Relaxed structures from a DFT study of CH3CH2CH2N(CH3)CH3 adsorbed on Al-terminated θ-CuAl2(001)

They can include metastable forms and reference structures, such as a clean host or a free molecule. Learned potentials proposed many of the starting structures, and made any amorphous part.

A slab (Al64C5Cu24H13N), relaxed in rev-vdW-DF2 with the first 48 atoms held:
107
Lattice="12.0884 0 0 0 12.0884 0 0 0 25" pbc="T T F"
Al 3.979 0.957 6
Al 10.023 0.957 6
Al 0.957 2.065 6
Al 7.001 2.065 6
Al 5.088 3.979 6
Al 11.132 3.979 6
Al 2.065 5.088 6
Al 8.11 5.088 6
Al 3.979 7.001 6
Al 10.023 7.001 6
Al 0.957 8.11 6
Al 7.001 8.11 6
Al 5.088 10.023 6
Al 11.132 10.023 6
Al 2.065 11.132 6
Al 8.11 11.132 6
Cu 0 0 7.218
Cu 6.044 0 7.218
Cu 3.022 3.022 7.218
Cu 9.066 3.022 7.218
Cu 0 6.044 7.218
Cu 6.044 6.044 7.218
Cu 3.022 9.066 7.218
Cu 9.066 9.066 7.218
Al 2.065 0.957 8.435
Al 8.11 0.957 8.435
Al 5.088 2.065 8.435
Al 11.132 2.065 8.435
Al 0.957 3.979 8.435
Al 7.001 3.979 8.435
Al 3.979 5.088 8.435
Al 10.023 5.088 8.435
Al 2.065 7.001 8.435
Al 8.11 7.001 8.435
Al 5.088 8.11 8.435
Al 11.132 8.11 8.435
Al 0.957 10.023 8.435
Al 7.001 10.023 8.435
Al 3.979 11.132 8.435
Al 10.023 11.132 8.435
Cu 0 0 9.653
Cu 6.044 0 9.653
Cu 3.022 3.022 9.653
Cu 9.066 3.022 9.653
Cu 0 6.044 9.653
Cu 6.044 6.044 9.653
Cu 3.022 9.066 9.653
Cu 9.066 9.066 9.653
Al 9.996 0.935 10.795
Al 3.972 0.954 10.813
Al 0.942 2.081 10.809
Al 6.977 2.083 10.803
Al 5.093 3.977 10.817
Al 11.141 3.97 10.821
Al 2.08 5.107 10.812
Al 8.118 5.109 10.816
Al 3.979 7.001 10.843
Al 10.01 7 10.824
Al 0.962 8.116 10.814
Al 7.006 8.129 10.773
Al 5.12 10.017 10.785
Al 11.156 10.001 10.803
Al 2.08 11.147 10.803
Al 8.088 11.11 10.845
Cu 3.021 3.031 12.117
Cu 9.067 3.045 12.12
Cu 12.086 6.039 12.123
Cu 6.036 6.056 12.123
Cu 3.067 9.064 12.133
Cu 0.014 12.086 12.111
Cu 9.063 9.087 12.15
Cu 6.06 12.06 12.164
Al 8.156 0.958 13.042
Al 5.32 8.301 12.985
Al 3.905 11.214 13.031
Al 10.01 11.2 13.029
Al 2.058 0.975 13.124
Al 5.104 2.091 13.102
Al 11.152 2.082 13.096
Al 0.922 3.942 13.098
Al 6.96 3.955 13.096
Al 3.941 5.122 13.109
Al 9.97 5.151 13.096
Al 2.088 6.978 13.112
Al 8.105 7.008 13.107
Al 11.191 8.146 13.087
Al 0.968 10 13.103
Al 7.178 10.173 13.473
H 4.69 10.309 15.283
H 9.499 10.329 15.62
H 8.788 8.693 15.697
N 7.378 10.281 15.698
H 8.151 0.151 15.846
H 6.383 8.438 15.839
H 6.371 0.062 15.859
H 3.947 8.03 16
C 8.701 9.723 16.072
C 7.289 11.667 16.216
C 6.339 9.417 16.348
C 4.918 9.956 16.307
C 3.91 8.88 16.701
H 2.885 9.279 16.684
H 4.814 10.832 16.967
H 8.817 9.727 17.17
H 7.303 11.663 17.321
H 6.643 9.258 17.402
H 4.108 8.493 17.713

A slab (Al64C5Cu24H13N), relaxed in rev-vdW-DF2 with the first 48 atoms held:
107
Lattice="12.0884 0 0 0 12.0884 0 0 0 25" pbc="T T F"
Al 3.979 0.957 6
Al 10.023 0.957 6
Al 0.957 2.065 6
Al 7.001 2.065 6
Al 5.088 3.979 6
Al 11.132 3.979 6
Al 2.065 5.088 6
Al 8.11 5.088 6
Al 3.979 7.001 6
Al 10.023 7.001 6
Al 0.957 8.11 6
Al 7.001 8.11 6
Al 5.088 10.023 6
Al 11.132 10.023 6
Al 2.065 11.132 6
Al 8.11 11.132 6
Cu 0 0 7.218
Cu 6.044 0 7.218
Cu 3.022 3.022 7.218
Cu 9.066 3.022 7.218
Cu 0 6.044 7.218
Cu 6.044 6.044 7.218
Cu 3.022 9.066 7.218
Cu 9.066 9.066 7.218
Al 2.065 0.957 8.435
Al 8.11 0.957 8.435
Al 5.088 2.065 8.435
Al 11.132 2.065 8.435
Al 0.957 3.979 8.435
Al 7.001 3.979 8.435
Al 3.979 5.088 8.435
Al 10.023 5.088 8.435
Al 2.065 7.001 8.435
Al 8.11 7.001 8.435
Al 5.088 8.11 8.435
Al 11.132 8.11 8.435
Al 0.957 10.023 8.435
Al 7.001 10.023 8.435
Al 3.979 11.132 8.435
Al 10.023 11.132 8.435
Cu 0 0 9.653
Cu 6.044 0 9.653
Cu 3.022 3.022 9.653
Cu 9.066 3.022 9.653
Cu 0 6.044 9.653
Cu 6.044 6.044 9.653
Cu 3.022 9.066 9.653
Cu 9.066 9.066 9.653
Al 10.013 0.946 10.812
Al 3.979 0.966 10.813
Al 0.946 2.08 10.808
Al 6.982 2.088 10.809
Al 11.141 3.972 10.816
Al 2.07 5.115 10.777
Al 8.109 5.098 10.816
Al 3.956 7.003 10.779
Al 10.008 6.981 10.804
Al 0.973 8.085 10.835
Al 6.982 8.118 10.815
Al 5.095 10.014 10.816
Al 11.147 9.991 10.793
Al 8.126 11.144 10.817
Al 2.095 11.162 10.8
Al 5.082 3.987 10.855
Cu 0.008 0.013 12.117
Cu 6.063 0.007 12.116
Cu 9.063 3.027 12.118
Cu 3.032 3.059 12.131
Cu 6.011 6.042 12.135
Cu 3.004 9.072 12.149
Cu 9.047 9.065 12.119
Cu 0.034 6.056 12.157
Al 0.904 3.915 13.048
Al 3.739 5.324 13.004
Al 0.859 9.981 12.985
Al 8.153 0.931 13.096
Al 2.108 0.952 13.093
Al 5.117 2.087 13.118
Al 11.131 2.073 13.12
Al 6.968 3.947 13.109
Al 9.994 5.117 13.094
Al 8.123 6.965 13.1
Al 5.101 8.146 13.085
Al 11.105 8.118 13.082
Al 6.963 9.997 13.103
Al 3.974 11.19 13.086
Al 10.005 11.152 13.095
Al 1.893 7.23 13.484
H 2.282 9.923 15.262
H 1.423 5.181 15.618
H 12.035 6.188 15.69
N 1.772 7.271 15.711
H 0.142 8.588 15.823
H 3.557 6.155 15.898
H 3.788 7.92 15.941
H 0.168 11.062 16.029
C 0.971 6.076 16.072
C 3.136 7.099 16.268
C 1.108 8.459 16.34
C 1.898 9.758 16.287
C 1.029 10.942 16.707
H 1.606 11.877 16.68
H 2.785 9.7 16.938
H 0.946 5.953 17.169
H 3.093 7.077 17.372
H 0.892 8.203 17.396
H 0.639 10.811 17.729

A slab (Al64C5Cu24H13N), relaxed in rev-vdW-DF2 with the first 48 atoms held:
107
Lattice="12.0884 0 0 0 12.0884 0 0 0 25" pbc="T T F"
Al 3.979 0.957 6
Al 10.023 0.957 6
Al 0.957 2.065 6
Al 7.001 2.065 6
Al 5.088 3.979 6
Al 11.132 3.979 6
Al 2.065 5.088 6
Al 8.11 5.088 6
Al 3.979 7.001 6
Al 10.023 7.001 6
Al 0.957 8.11 6
Al 7.001 8.11 6
Al 5.088 10.023 6
Al 11.132 10.023 6
Al 2.065 11.132 6
Al 8.11 11.132 6
Cu 0 0 7.218
Cu 6.044 0 7.218
Cu 3.022 3.022 7.218
Cu 9.066 3.022 7.218
Cu 0 6.044 7.218
Cu 6.044 6.044 7.218
Cu 3.022 9.066 7.218
Cu 9.066 9.066 7.218
Al 2.065 0.957 8.435
Al 8.11 0.957 8.435
Al 5.088 2.065 8.435
Al 11.132 2.065 8.435
Al 0.957 3.979 8.435
Al 7.001 3.979 8.435
Al 3.979 5.088 8.435
Al 10.023 5.088 8.435
Al 2.065 7.001 8.435
Al 8.11 7.001 8.435
Al 5.088 8.11 8.435
Al 11.132 8.11 8.435
Al 0.957 10.023 8.435
Al 7.001 10.023 8.435
Al 3.979 11.132 8.435
Al 10.023 11.132 8.435
Cu 0 0 9.653
Cu 6.044 0 9.653
Cu 3.022 3.022 9.653
Cu 9.066 3.022 9.653
Cu 0 6.044 9.653
Cu 6.044 6.044 9.653
Cu 3.022 9.066 9.653
Cu 9.066 9.066 9.653
Al 3.965 0.946 10.808
Al 10.048 0.973 10.834
Al 0.929 2.07 10.778
Al 6.97 2.096 10.8
Al 5.078 3.979 10.814
Al 11.13 3.955 10.778
Al 8.118 5.096 10.816
Al 3.955 6.981 10.809
Al 10.014 6.983 10.815
Al 0.946 8.109 10.816
Al 6.988 8.125 10.816
Al 5.098 10.012 10.812
Al 11.151 10.008 10.805
Al 2.072 11.14 10.816
Al 8.142 11.147 10.793
Al 2.057 5.082 10.855
Cu 6.032 0.008 12.117
Cu 2.985 3.031 12.132
Cu 9.059 3.005 12.148
Cu 0.001 6.012 12.135
Cu 6.036 6.063 12.116
Cu 9.067 9.048 12.119
Cu 3.017 9.063 12.118
Cu 12.077 0.035 12.158
Al 2.132 0.9 13.047
Al 8.153 0.859 12.982
Al 0.72 3.741 13.005
Al 5.093 2.107 13.094
Al 6.943 3.974 13.088
Al 3.956 5.116 13.119
Al 9.984 5.104 13.082
Al 2.097 6.967 13.109
Al 8.133 6.965 13.104
Al 11.168 8.124 13.099
Al 5.112 8.153 13.096
Al 0.928 9.996 13.095
Al 6.979 10.004 13.093
Al 3.974 11.128 13.122
Al 10.016 11.106 13.083
Al 10.9 1.895 13.481
H 8.186 2.204 15.263
H 0.867 1.516 15.618
H 12.005 0.002 15.695
N 10.854 1.785 15.708
H 9.597 0.109 15.821
H 11.899 3.614 15.883
H 10.127 3.775 15.929
H 7.129 0.043 16.024
C 12.079 1.032 16.073
C 9.691 1.08 16.337
C 8.364 1.822 16.286
C 10.973 3.158 16.257
C 7.213 0.907 16.703
H 6.256 1.447 16.674
H 8.39 2.708 16.941
H 0.113 1.016 17.171
H 9.956 0.873 17.394
H 10.999 3.122 17.362
H 7.357 0.522 17.725

A slab (Al64C5Cu24H13N), relaxed in rev-vdW-DF2 with the first 48 atoms held:
107
Lattice="12.0884 0 0 0 12.0884 0 0 0 25" pbc="T T F"
Al 3.979 0.957 6
Al 10.023 0.957 6
Al 0.957 2.065 6
Al 7.001 2.065 6
Al 5.088 3.979 6
Al 11.132 3.979 6
Al 2.065 5.088 6
Al 8.11 5.088 6
Al 3.979 7.001 6
Al 10.023 7.001 6
Al 0.957 8.11 6
Al 7.001 8.11 6
Al 5.088 10.023 6
Al 11.132 10.023 6
Al 2.065 11.132 6
Al 8.11 11.132 6
Cu 0 0 7.218
Cu 6.044 0 7.218
Cu 3.022 3.022 7.218
Cu 9.066 3.022 7.218
Cu 0 6.044 7.218
Cu 6.044 6.044 7.218
Cu 3.022 9.066 7.218
Cu 9.066 9.066 7.218
Al 2.065 0.957 8.435
Al 8.11 0.957 8.435
Al 5.088 2.065 8.435
Al 11.132 2.065 8.435
Al 0.957 3.979 8.435
Al 7.001 3.979 8.435
Al 3.979 5.088 8.435
Al 10.023 5.088 8.435
Al 2.065 7.001 8.435
Al 8.11 7.001 8.435
Al 5.088 8.11 8.435
Al 11.132 8.11 8.435
Al 0.957 10.023 8.435
Al 7.001 10.023 8.435
Al 3.979 11.132 8.435
Al 10.023 11.132 8.435
Cu 0 0 9.653
Cu 6.044 0 9.653
Cu 3.022 3.022 9.653
Cu 9.066 3.022 9.653
Cu 0 6.044 9.653
Cu 6.044 6.044 9.653
Cu 3.022 9.066 9.653
Cu 9.066 9.066 9.653
Al 3.97 0.948 10.816
Al 10.008 0.924 10.792
Al 0.941 2.078 10.816
Al 6.97 2.097 10.799
Al 5.086 3.989 10.814
Al 11.142 3.968 10.812
Al 2.085 5.111 10.809
Al 8.12 5.102 10.808
Al 10.014 6.994 10.816
Al 0.957 8.12 10.816
Al 6.996 8.137 10.778
Al 5.111 10.025 10.779
Al 11.146 10.003 10.805
Al 2.084 11.141 10.815
Al 8.094 11.106 10.834
Al 3.984 7.009 10.854
Cu 0.018 -0.001 12.119
Cu 6.061 0.007 12.148
Cu 3.003 3.031 12.116
Cu 9.058 3.035 12.117
Cu 0.003 6.05 12.118
Cu 6.035 6.082 12.132
Cu 3.054 9.065 12.135
Cu 9.031 9.078 12.158
Al 8.209 0.913 12.98
Al 8.164 6.935 13.048
Al 5.324 8.346 13.005
Al 2.101 0.933 13.104
Al 5.092 2.124 13.087
Al 11.15 2.087 13.093
Al 0.913 3.954 13.096
Al 6.959 3.974 13.093
Al 3.95 5.11 13.119
Al 10.026 5.093 13.121
Al 2.099 6.969 13.109
Al 11.159 8.139 13.095
Al 0.943 9.987 13.099
Al 10.05 11.138 13.083
Al 3.962 11.171 13.082
Al 7.169 10.254 13.48
H 6.848 0.88 15.256
H 7.561 8.203 15.621
H 9.07 9.162 15.694
N 7.281 10.304 15.706
H 8.951 11.569 15.815
H 5.458 9.248 15.886
H 5.287 11.02 15.929
H 9.008 1.946 16.002
C 8.042 9.083 16.073
C 7.234 0.707 16.278
C 5.91 10.178 16.258
C 7.981 11.471 16.332
C 8.148 1.862 16.686
H 7.606 2.818 16.657
H 6.351 0.681 16.936
H 8.06 8.963 17.171
H 5.947 10.154 17.362
H 8.191 11.21 17.389
H 8.539 1.723 17.706

A slab (Al64C5Cu24H13N), relaxed in rev-vdW-DF2 with the first 48 atoms held:
107
Lattice="12.0884 0 0 0 12.0884 0 0 0 25" pbc="T T F"
Al 3.979 0.957 6
Al 10.023 0.957 6
Al 0.957 2.065 6
Al 7.001 2.065 6
Al 5.088 3.979 6
Al 11.132 3.979 6
Al 2.065 5.088 6
Al 8.11 5.088 6
Al 3.979 7.001 6
Al 10.023 7.001 6
Al 0.957 8.11 6
Al 7.001 8.11 6
Al 5.088 10.023 6
Al 11.132 10.023 6
Al 2.065 11.132 6
Al 8.11 11.132 6
Cu 0 0 7.218
Cu 6.044 0 7.218
Cu 3.022 3.022 7.218
Cu 9.066 3.022 7.218
Cu 0 6.044 7.218
Cu 6.044 6.044 7.218
Cu 3.022 9.066 7.218
Cu 9.066 9.066 7.218
Al 2.065 0.957 8.435
Al 8.11 0.957 8.435
Al 5.088 2.065 8.435
Al 11.132 2.065 8.435
Al 0.957 3.979 8.435
Al 7.001 3.979 8.435
Al 3.979 5.088 8.435
Al 10.023 5.088 8.435
Al 2.065 7.001 8.435
Al 8.11 7.001 8.435
Al 5.088 8.11 8.435
Al 11.132 8.11 8.435
Al 0.957 10.023 8.435
Al 7.001 10.023 8.435
Al 3.979 11.132 8.435
Al 10.023 11.132 8.435
Cu 0 0 9.653
Cu 6.044 0 9.653
Cu 3.022 3.022 9.653
Cu 9.066 3.022 9.653
Cu 0 6.044 9.653
Cu 6.044 6.044 9.653
Cu 3.022 9.066 9.653
Cu 9.066 9.066 9.653
Al 3.971 0.948 10.816
Al 9.99 0.941 10.792
Al 0.946 2.076 10.811
Al 6.981 2.079 10.805
Al 5.098 3.978 10.816
Al 11.144 3.963 10.816
Al 2.089 5.107 10.809
Al 8.12 5.105 10.814
Al 10.015 6.992 10.816
Al 0.966 8.109 10.815
Al 7.002 8.133 10.778
Al 5.114 10.018 10.779
Al 11.162 9.992 10.8
Al 2.078 11.143 10.808
Al 8.084 11.115 10.834
Al 3.987 7.006 10.854
Cu 3.028 3.026 12.117
Cu 9.065 3.039 12.119
Cu 0.008 6.027 12.117
Cu 6.043 6.074 12.134
Cu 3.058 9.058 12.132
Cu 9.072 9.082 12.148
Cu 0.011 12.081 12.116
Cu 6.054 12.052 12.159
Al 5.321 8.343 13.004
Al 3.908 11.191 13.045
Al 9.978 11.229 12.981
Al 2.066 0.963 13.123
Al 8.115 0.981 13.083
Al 5.116 2.092 13.095
Al 11.154 2.085 13.092
Al 0.932 3.936 13.097
Al 6.965 3.964 13.098
Al 3.948 5.121 13.108
Al 10.001 5.121 13.105
Al 2.089 6.972 13.119
Al 8.15 6.98 13.078
Al 11.188 8.115 13.09
Al 0.95 9.982 13.095
Al 7.229 10.188 13.476
H 9.951 9.956 15.27
H 5.16 10.473 15.61
N 7.27 10.285 15.702
H 6.051 12.022 15.698
H 8.466 12.005 15.821
H 8.073 8.324 15.913
H 6.296 8.416 15.862
H 10.928 0.068 16.023
C 6.016 10.989 16.069
C 7.202 8.905 16.242
C 9.757 10.337 16.291
C 8.404 11.031 16.336
H 11.849 10.788 16.682
C 10.873 11.294 16.706
H 9.761 9.453 16.949
H 5.892 10.993 17.167
H 7.171 8.933 17.347
H 8.128 11.229 17.391
H 10.713 11.678 17.726
